Relaxed point defects in SiBLiS4 (I-4)

Each is one defect in a periodic cell, named by the atoms that it adds and removes. Nearby atoms may have rearranged, and its site needn't be the most stable one. Unless it was free, the lattice is the bulk crystal's, which may come from another functional.

One interstitial H atom (B2HLi2S8Si2, net moment 1 μB), relaxed in r2SCAN with the lattice free:
15
Lattice="-5.5601 -0.1105 0.2007 -0.11 -5.3847 0.0855 -0.3093 -0.1331 8.9205" pbc="T T T"
S -0.953 -1.394 1.042
S -4.389 -3.936 1.247
B -5.384 -2.668 2.248
Li -2.773 -0.19 2.307
H -0.722 -3.185 2.742
S -4.358 -1.697 3.512
S -1.677 -4.162 3.932
Si -3.119 -2.907 4.789
S -2.018 -1.365 5.824
S -4.301 -4.295 5.935
Li -0.34 -2.757 6.915
B -3.177 -5.499 6.96
S -1.916 -4.382 7.956
S -4.255 -1.199 7.987
Si -5.887 -5.522 9.141
